Relaxed surfaces of SrBaCrTaO6 (F-43m)

Miller indices refer to the conventional cell with roughly a = 8.0 Å. A slab's termination, or an adsorbate's site, needn't be the most stable one. Unless it was free, the lattice is the bulk crystal's, which may come from another functional.

A (110) slab (4 Ba, 4 Cr, 24 O, 4 Sr and 4 Ta atoms), relaxed in r2SCAN+rVV10:
40
Lattice="5.6227 0 0 0 7.9517 0 0 0 27.0506" pbc="T T F"
O 4.412 0.125 8.225
O 1.213 3.847 8.21
Ba 0.019 5.884 9.067
O 2.761 6.005 9.236
Sr 0.053 2.02 9.307
Cr 2.583 3.941 9.345
O 2.726 1.948 9.365
Ta 3.014 7.946 9.428
O 4.375 3.961 10.545
O 1.223 7.948 10.486
O 1.559 4.065 10.93
O 4.051 7.877 10.961
O 0.002 2.005 12.095
Ta 5.571 4.005 12.098
O 5.62 5.973 12.115
Cr 0.047 7.949 12.106
Ba 2.79 2.016 12.152
Sr 2.765 5.952 12.166
O 4.076 4.033 13.386
O 1.553 7.922 13.388
O 4.358 0.057 13.665
O 1.258 3.946 13.663
Sr 0.046 1.976 14.886
O 2.814 1.998 14.936
Cr 2.764 3.974 14.945
Ba 0.021 5.992 14.899
Ta 2.863 0.029 14.953
O 2.809 5.981 14.956
O 1.252 0.089 16.121
O 4.382 3.902 16.09
O 4.059 7.937 16.506
O 1.588 3.972 16.565
Ta 5.419 3.971 17.623
O 0.085 5.924 17.687
Sr 2.757 5.996 17.745
Cr 0.228 7.918 17.705
O 0.05 2.029 17.815
Ba 2.792 1.908 17.984
O 4.021 4.102 18.826
O 1.597 7.824 18.842

A (100) slab (4 Ba, 4 Cr, 24 O, 4 Sr and 4 Ta atoms), relaxed in r2SCAN+rVV10 with the first 20 atoms held:
40
Lattice="5.6227 0 0 0 5.6227 0 0 0 29.7191" pbc="T T F"
Ta 0 0 11.876
O 1.403 1.403 11.876
O 4.22 1.403 11.876
Cr 2.811 2.811 11.876
O 1.403 4.22 11.876
O 4.22 4.22 11.876
O 0 0 13.86
Ba 2.811 0 13.864
Sr 0 2.811 13.864
O 2.811 2.811 13.867
Cr 0 0 15.852
O 1.408 1.408 15.852
O 4.214 1.408 15.852
Ta 2.811 2.811 15.852
O 1.408 4.214 15.852
O 4.214 4.214 15.852
O 0 0 17.843
Sr 2.811 0 17.84
Ba 0 2.811 17.84
O 2.811 2.811 17.836
O 1.433 1.405 7.927
O 4.19 1.405 7.927
O 1.433 4.217 7.927
O 4.19 4.217 7.927
Cr 0 0 7.987
Ta 2.811 2.811 8.014
Sr 2.811 0 9.738
Ba 0 2.811 9.831
O 0 0 9.876
O 2.811 2.811 9.888
Ta 0 0 19.853
O 1.404 1.399 19.86
O 4.219 1.399 19.86
Cr 2.811 2.811 19.899
O 1.404 4.224 19.86
O 4.219 4.224 19.86
Sr 0 2.811 21.566
O 0 0 21.83
Ba 2.811 0 21.842
O 2.811 2.811 21.841

A (310) slab (10 Ba, 10 Cr, 60 O, 10 Sr and 10 Ta atoms), relaxed in r2SCAN+rVV10:
100
Lattice="7.9517 0 0 0 12.5727 0 0 0 28.3704" pbc="T T F"
O 4.065 5.806 8.015
O 0.087 12.316 8.018
Ba 6.076 1.398 8.538
O 1.962 7.545 8.558
O 6.023 7.546 8.556
Ta 3.945 7.522 8.686
Cr 7.921 7.751 8.73
Sr 1.844 1.308 8.85
O 3.9 2.98 9.146
O 7.947 3.106 9.147
O 0.08 9.477 9.217
O 3.96 9.466 9.18
Ba 1.98 4.931 9.586
Ta 0.007 11.385 9.634
Sr 5.865 5.027 9.782
O 2.025 11.42 9.789
O 5.961 11.419 9.754
Cr 3.985 11.243 9.897
O 7.922 6.77 10.298
O 3.991 0.609 10.367
O 7.925 0.648 10.509
O 3.957 6.988 10.473
Ta 3.978 2.51 11.02
O 5.951 2.536 11.012
Cr 7.934 2.554 11.026
Sr 1.978 8.944 11.016
Ba 5.983 8.881 11.038
O 1.981 2.522 11.089
O 3.975 4.423 11.587
O 7.949 4.414 11.684
O 0.002 10.725 11.655
O 3.991 10.684 11.681
Sr 6.025 12.554 12.249
Ta 0.007 6.269 12.296
O 1.979 6.263 12.274
Cr 3.963 6.286 12.319
O 5.962 6.291 12.278
Ba 1.977 12.564 12.313
O 0.024 8.175 12.834
O 3.983 1.9 12.941
O 3.979 8.162 12.95
O 7.935 1.915 12.95
Sr 1.996 3.742 13.535
Cr 0.008 10.076 13.523
O 1.998 10.058 13.531
Ba 5.946 3.761 13.562
Ta 3.977 10.046 13.595
O 5.962 10.049 13.554
O 3.957 5.614 14.188
O 7.933 5.703 14.181
O 3.975 11.93 14.191
O 7.951 11.96 14.178
Cr 3.984 1.241 14.847
Ta 0.001 1.271 14.774
O 1.987 1.267 14.815
O 5.974 1.259 14.838
Ba 1.971 7.556 14.808
Sr 5.972 7.575 14.835
O 0.003 3.155 15.419
O 0.007 9.416 15.428
O 3.959 9.402 15.419
O 4 3.142 15.535
O 1.986 5.026 16.092
Ta 3.982 5.048 16.073
Cr 7.939 5.031 16.051
O 5.955 5.054 16.095
Sr 2.049 11.336 16.12
Ba 5.953 11.326 16.056
O 0.015 0.633 16.689
O 3.977 0.593 16.714
O 3.973 6.903 16.686
O -0.001 6.893 16.782
Ba 2.006 2.436 17.332
Ta 0.002 8.807 17.35
Cr 3.958 8.763 17.344
O 5.956 8.795 17.28
Sr 5.953 2.373 17.353
O 1.975 8.781 17.357
O 7.932 4.329 17.896
O 3.949 10.669 17.86
O 0.015 10.708 18.002
O 3.946 4.546 18.071
Cr 0.009 0.074 18.472
Sr 1.888 6.289 18.588
O 1.985 12.47 18.615
O 6.001 12.47 18.58
Ta 3.983 12.505 18.735
Ba 5.955 6.386 18.783
O 4.056 1.84 19.152
O 7.936 1.851 19.19
O 3.971 8.212 19.223
O 7.876 8.337 19.223
Sr 5.82 10.009 19.519
Cr 3.944 3.566 19.639
Ta 7.92 3.795 19.684
O 2.047 3.772 19.813
O 5.937 3.772 19.812
Ba 2.1 9.919 19.832
O 0.09 5.511 20.354
O 4.063 11.573 20.351

A (211) slab (8 Ba, 8 Cr, 48 O, 8 Sr and 8 Ta atoms), relaxed in r2SCAN+rVV10 with the first 24 atoms held:
80
Lattice="5.6227 0 0 0 13.7727 0 0 0 28.7881" pbc="T T F"
O 1.408 1.15 12.769
O 4.214 1.15 12.769
O 1.403 8.032 12.772
O 4.22 8.032 12.772
Cr 0 0 13.582
Sr 0 3.443 13.582
O 2.811 3.441 13.579
Ta 0 6.886 13.582
Ba 0 10.33 13.582
O 2.811 10.332 13.585
O 1.403 5.741 14.393
O 4.22 5.741 14.393
O 1.408 12.623 14.396
O 4.214 12.623 14.396
O 0 1.15 15.209
Ba 2.811 1.148 15.206
Cr 2.811 4.591 15.206
O 0 8.032 15.203
Sr 2.811 8.034 15.206
Ta 2.811 11.477 15.206
O 1.403 3.441 16.019
O 4.22 3.441 16.019
O 1.408 10.332 16.016
O 4.214 10.332 16.016
O 2.802 7.837 7.431
O 2.85 1.18 7.651
Ba 2.816 10.28 8.522
Sr 2.702 3.291 8.731
Cr 2.812 13.739 8.835
O 0.147 3.292 8.853
Ta 2.794 6.802 8.905
O 5.615 10.068 8.917
O 4.184 5.633 9.296
O 1.28 5.828 9.35
O 1.434 12.522 9.476
O 4.182 12.526 9.489
Ba 5.604 1.157 10.207
Cr 5.614 4.507 10.217
O 2.785 1.136 10.348
O 2.862 8.093 10.268
Ta 0.001 11.431 10.253
Sr 0.006 8.136 10.544
O 4.207 3.431 11.145
O 1.428 3.482 11.188
O 1.427 10.322 11.185
O 4.202 10.337 11.202
O 5.599 5.812 11.93
O 0.01 12.62 11.945
Sr 2.807 12.576 11.946
Ta 2.807 2.291 11.979
Ba 2.812 5.685 12.029
Cr 2.819 9.23 11.997
Sr 0 12.722 16.657
Ta 0 2.279 16.839
O 2.808 5.756 16.825
Ba 5.621 5.76 16.83
Cr 5.622 9.16 16.772
O 2.812 12.572 16.852
O 1.375 1.107 17.611
O 4.247 1.109 17.612
O 1.393 8.074 17.624
O 4.227 8.07 17.616
Sr 2.812 3.432 18.416
Ba 2.81 10.311 18.393
O 5.621 10.413 18.392
O 0.002 3.412 18.498
Cr 2.811 0.133 18.577
Ta 2.809 6.92 18.555
O 1.37 5.827 19.292
O 4.243 5.813 19.284
O 1.458 12.675 19.52
O 4.164 12.676 19.521
O 2.81 1.462 19.857
O 2.829 8.195 19.943
Ta 5.622 11.577 19.851
Cr 5.621 4.649 19.986
Sr 5.611 8.096 19.975
Ba 0.001 1.337 20.309
O 5.622 10.34 21.176
O 0 3.603 21.313

A (310) slab (10 Ba, 10 Cr, 60 O, 10 Sr and 10 Ta atoms), relaxed in r2SCAN+rVV10 with the first 46 atoms held:
100
Lattice="7.9517 0 0 0 12.5727 0 0 0 29.6253" pbc="T T F"
Sr 1.988 1.257 12.297
Ba 5.964 1.257 12.297
Cr 0 7.544 12.297
O 1.992 7.544 12.297
Ta 3.976 7.544 12.297
O 5.96 7.544 12.297
O 0 3.144 12.922
O 3.976 3.142 12.929
O 0 9.433 12.927
O 3.976 9.426 12.924
Ba 1.988 5.029 13.554
Sr 5.964 5.029 13.554
Ta 0 11.315 13.554
O 1.984 11.315 13.554
Cr 3.976 11.315 13.554
O 5.967 11.315 13.554
O 0 0.625 14.182
O 3.976 0.632 14.184
O 0 6.914 14.186
O 3.976 6.916 14.179
Cr 0 2.515 14.812
O 1.992 2.515 14.812
Ta 3.976 2.515 14.812
O 5.96 2.515 14.812
Sr 1.988 8.801 14.812
Ba 5.964 8.801 14.812
O 0 4.404 15.441
O 3.976 4.397 15.439
O 0 10.688 15.437
O 3.976 10.686 15.444
Ba 1.988 0 16.069
Sr 5.964 0 16.069
Ta 0 6.286 16.069
O 1.984 6.286 16.069
Cr 3.976 6.286 16.069
O 5.967 6.286 16.069
O 0 1.885 16.701
O 3.976 1.887 16.694
O 0 8.169 16.696
O 3.976 8.176 16.699
Sr 1.988 3.772 17.326
Ba 5.964 3.772 17.326
Cr 0 10.058 17.326
O 1.992 10.058 17.326
Ta 3.976 10.058 17.326
O 5.96 10.058 17.326
O 4.049 0.979 8.024
Ba 2.155 2.669 8.565
Sr 5.725 2.593 8.843
O 3.968 4.405 9.157
O 0.001 4.479 9.181
O 4.071 10.738 9.242
Ta 3.966 12.528 9.62
O 1.918 0.053 9.726
O 6.063 0.075 9.741
Ba 5.969 6.39 9.767
Cr 7.945 0.162 9.989
Sr 2 6.276 10.036
O 7.951 1.961 10.22
O 3.937 8.024 10.416
O 0.034 8.078 10.405
O 3.945 1.919 10.501
Ba 2.003 9.958 10.868
O 1.965 3.8 11.038
Cr 3.964 3.795 11.045
Ta 7.939 3.866 11.032
O 5.967 3.804 11.054
Sr 5.778 10.054 11.057
O 0 11.864 11.589
O 3.984 5.649 11.717
O 7.933 5.658 11.707
O 3.98 11.974 11.664
O 3.968 5.64 17.938
O 7.946 5.681 17.962
O 7.94 11.9 17.953
O 3.968 11.923 18.069
Cr 3.965 1.323 18.461
O 2.03 1.206 18.572
O 5.94 1.212 18.559
Ba 1.964 7.507 18.607
Ta 0.009 1.359 18.72
Sr 6.009 7.477 18.664
O 0.042 3.215 19.135
O 3.946 3.134 19.161
O 7.929 9.389 19.2
O 3.978 9.456 19.269
Ta 3.972 4.979 19.687
O 2.019 5.003 19.788
O 5.935 5.017 19.794
Cr 0.006 5.06 19.752
Sr 1.71 11.349 19.785
Ba 6.068 11.429 19.994
O 0.052 0.5 20.353
O 4.013 6.808 20.435
O 7.937 6.862 20.453
Cr 3.947 8.553 20.887
O 5.925 8.754 21.047
Ta 7.926 8.792 20.993
O 2.043 8.795 21.062
O 0.028 10.466 21.719

A (111) slab (6 Ba, 6 Cr, 36 O, 6 Sr and 6 Ta atoms), relaxed in r2SCAN+rVV10 with the first 22 atoms held:
60
Lattice="5.6227 0 0 0 9.7388 0 0 0 29.5727" pbc="T T F"
Cr 0 3.246 12.491
Cr 2.811 8.116 12.491
Ba 0 0 13.639
O 2.811 0.003 13.641
O 1.408 2.433 13.641
O 4.214 2.433 13.641
O 0 4.872 13.641
Ba 2.811 4.869 13.639
O 1.403 7.303 13.641
O 4.22 7.303 13.641
Ta 2.811 1.623 14.786
Ta 0 6.493 14.786
O 1.408 0.813 15.932
O 4.214 0.813 15.932
Sr 0 3.246 15.934
O 2.811 3.243 15.932
O 1.403 5.682 15.932
O 4.22 5.682 15.932
O 0 8.113 15.932
Sr 2.811 8.116 15.934
Cr 0 0 17.082
Cr 2.811 4.869 17.082
Cr 2.811 1.604 8.337
O 1.369 0.784 8.863
O 4.254 0.784 8.863
Ba 2.811 7.894 8.869
O 2.811 3.239 8.952
Ba 0 3.466 9.055
O 0 8.145 9.133
O 1.428 5.644 9.164
O 4.195 5.644 9.164
Ta 2.811 4.937 10.208
Ta 0 9.657 10.188
Sr 0 6.463 11.2
O 0 1.655 11.269
O 1.44 8.984 11.308
O 4.182 8.984 11.308
O 1.411 3.99 11.354
O 4.212 3.99 11.354
O 2.811 6.515 11.366
Sr 2.811 1.68 11.523
Ba 0 6.464 18.14
O 0 1.608 18.208
O 1.404 4.094 18.21
O 4.218 4.094 18.21
Ba 2.811 1.626 18.289
O 2.811 6.452 18.314
O 1.389 8.89 18.27
O 4.234 8.89 18.27
Ta 0 3.181 19.407
Ta 2.811 8.186 19.43
Sr 2.811 4.56 20.311
O 1.376 2.479 20.445
O 4.247 2.479 20.445
Sr 0 0.241 20.47
O 2.811 9.673 20.5
O 0 4.872 20.641
O 1.425 7.321 20.707
O 4.198 7.321 20.707
Cr 0 6.497 21.295

A (210) slab (6 Ba, 6 Cr, 36 O, 6 Sr and 6 Ta atoms), relaxed in r2SCAN+rVV10 with the first 30 atoms held:
60
Lattice="7.9517 0 0 3.9758 8.8903 0 0 0 27.3524" pbc="T T F"
O 3.976 0.003 11.456
Sr 1.988 4.445 11.454
Ba 5.964 4.445 11.454
O 3.976 8.887 11.453
O 1.992 1.778 12.343
Ta 3.976 1.778 12.343
O 5.96 1.778 12.343
Cr 7.952 1.778 12.343
O 3.976 6.225 12.34
O 7.952 6.222 12.347
O 3.976 3.553 13.231
O 7.952 3.559 13.234
Sr 5.964 8.001 13.233
Ba 9.94 8.001 13.233
O 3.976 0.891 14.118
O 7.952 0.887 14.125
Cr 3.976 5.334 14.122
O 5.967 5.334 14.122
Ta 7.952 5.334 14.122
O 9.936 5.334 14.122
Ba 1.988 2.667 15.011
Sr 5.964 2.667 15.011
O 3.976 7.115 15.012
O 7.952 7.109 15.009
Ta 0 0 15.9
O 1.984 0 15.9
Cr 3.976 0 15.9
O 5.967 0 15.9
O 3.976 4.443 15.903
O 7.952 4.447 15.896
O 7.907 1.96 7.949
O 2.026 3.533 8.817
O 5.917 3.527 8.811
Ta 7.998 3.523 8.895
O 3.924 8.105 8.907
Cr 4.017 3.689 9.002
Ba 1.909 0.779 9.471
Sr 6.225 0.869 9.7
O 7.98 5.349 9.722
O 3.89 5.272 9.813
O 3.995 2.533 10.451
Ta 3.96 7.11 10.459
O 7.981 2.671 10.579
O 5.979 7.152 10.588
O 9.891 7.181 10.576
Cr 7.961 7.009 10.668
O 3.998 1.796 16.692
Sr 10.138 6.219 16.758
O 7.913 1.785 16.861
Ba 5.925 6.287 16.946
Cr 7.952 3.486 17.45
O 1.867 3.531 17.715
O 6.031 3.553 17.749
O 7.933 8.063 17.703
O 4.015 8.177 17.685
Ta 3.991 3.599 17.849
Sr 2.197 0.894 18.265
Ba 5.789 0.747 18.529
O 3.869 5.327 18.458
O 3.889 2.377 19.285
